Relaxed structures: In0.5Al0.5As/In0.6875Al0.3125As0.8125Sb0.1875 on AlP0.4375Sb0.5625(001)

Each layer is strained to the substrate's lattice, and an alloy is one quasirandom cell.

Bulk In0.6875Al0.3125As0.8125Sb0.1875, strained in its (001) plane (5 Al, 13 As, 11 In and 3 Sb atoms), relaxed in r2SCAN+rVV10:
32
Lattice="8.2845 0 0 0 8.2845 0 0 0 12.4396" pbc="T T T"
In 0.082 8.258 0.603
In 4.026 0.076 0.695
Al 0.035 4.141 0.723
In 4.128 4.097 0.822
As 6.355 4.127 2.247
As 2.029 0.004 2.327
Sb 6.222 0.014 2.307
As 1.943 4.141 2.256
In 2.028 2.096 3.875
In 2.039 6.191 3.858
In 6.268 2.16 3.995
In 6.258 6.124 3.971
As 4.102 6.166 5.445
As 4.108 2.122 5.468
As 0.053 2.008 5.576
As 0.059 6.283 5.56
Al 0.119 0.007 6.977
In 4.03 8.274 6.998
In 0.038 4.142 7.07
In 4.098 4.159 7.103
Sb 6.322 8.212 8.545
As 1.943 0.021 8.642
As 6.229 4.209 8.612
As 2.048 4.122 8.712
Al 1.947 6.201 10.005
Al 2.024 2.087 10.094
Al 6.36 6.111 10.104
In 6.229 2.142 10.192
Sb 4.126 6.195 11.467
As 3.998 2.118 11.551
As 0.045 6.068 11.577
As 0.122 2.192 11.655

A superlattice of the two layers (18 Al, 44 As, 30 In and 4 Sb atoms), relaxed in r2SCAN:
96
Lattice="8.2845 0 0 0 8.2845 0 0 0 36.3015" pbc="T T T"
Al 4.163 8.27 0.631
Al 4.137 4.155 0.682
Al 8.281 4.168 0.722
In 8.25 8.26 0.72
As 2.079 4.149 2.023
As 2.198 0 2.086
As 6.197 4.238 2.069
As 6.07 8.194 2.179
In 2.119 2.1 3.633
In 6.17 2.11 3.619
In 2.118 6.192 3.64
Al 6.169 6.18 3.589
As 8.166 6.215 5.008
As 8.283 2.066 5.136
As 4.269 6.101 5.142
As 4.149 2.176 5.267
Al 4.177 4.177 6.661
In 8.244 4.18 6.655
In 4.182 8.245 6.66
In 8.24 8.243 6.656
As 2.179 4.259 8.073
As 6.098 4.145 8.191
As 2.07 8.178 8.183
As 6.211 0.002 8.302
In 2.115 2.107 9.59
Al 6.178 2.101 9.595
Al 2.111 6.185 9.583
Al 6.178 6.189 9.587
As 0 6.1 10.869
As 8.177 2.177 10.989
As 4.148 6.224 11.014
As 4.261 2.059 11.129
Al 4.184 4.175 12.41
Al 8.242 4.179 12.385
In 8.254 8.243 12.389
Al 4.179 8.249 12.469
As 2.062 4.149 13.653
As 6.222 4.263 13.819
As 2.147 8.284 13.837
As 6.146 8.168 13.952
In 2.064 2.148 15.321
In 6.225 2.113 15.344
In 2.07 6.142 15.333
Al 6.223 6.17 15.379
As 4.232 6.15 16.799
As 4.134 2.136 16.88
As 0.012 2.199 16.935
As 8.203 6.078 16.855
In 0.049 8.262 18.309
In 4.069 8.265 18.307
Al 8.261 4.158 18.417
In 4.189 4.168 18.507
As 1.954 4.159 19.873
As 2.064 8.271 19.946
As 6.359 4.151 19.991
Sb 6.199 8.281 20.014
In 2.054 2.097 21.487
In 2.037 6.19 21.508
In 6.249 2.154 21.683
In 6.266 6.137 21.7
As 4.089 2.124 23.141
As 4.084 6.167 23.121
As 0.077 2.007 23.204
As 0.085 6.285 23.24
Al 0.132 0.021 24.627
In 0.045 4.128 24.725
In 4.022 8.276 24.667
In 4.09 4.16 24.775
Sb 6.332 8.213 26.19
As 1.936 0.025 26.299
As 6.233 4.204 26.27
As 2.041 4.119 26.381
Al 2.018 2.079 27.747
Al 1.94 6.208 27.655
In 6.234 2.132 27.848
Al 6.369 6.114 27.755
Sb 4.124 6.221 29.099
As 3.991 2.093 29.186
As 0.051 6.073 29.236
As 0.127 2.185 29.314
In 0.084 8.258 30.713
In 4.012 0.078 30.805
Al 0.052 4.139 30.811
In 4.102 4.097 30.848
As 6.318 4.117 32.247
As 1.971 4.132 32.347
Sb 6.217 0.016 32.405
As 2.023 0.008 32.458
In 2.051 2.106 34.007
In 6.238 2.205 34.035
In 6.211 6.073 33.988
In 2.076 6.177 33.965
As 0.006 6.098 35.548
As 4.147 2.099 35.615
As 0 2.185 35.621
As 4.137 6.182 35.586
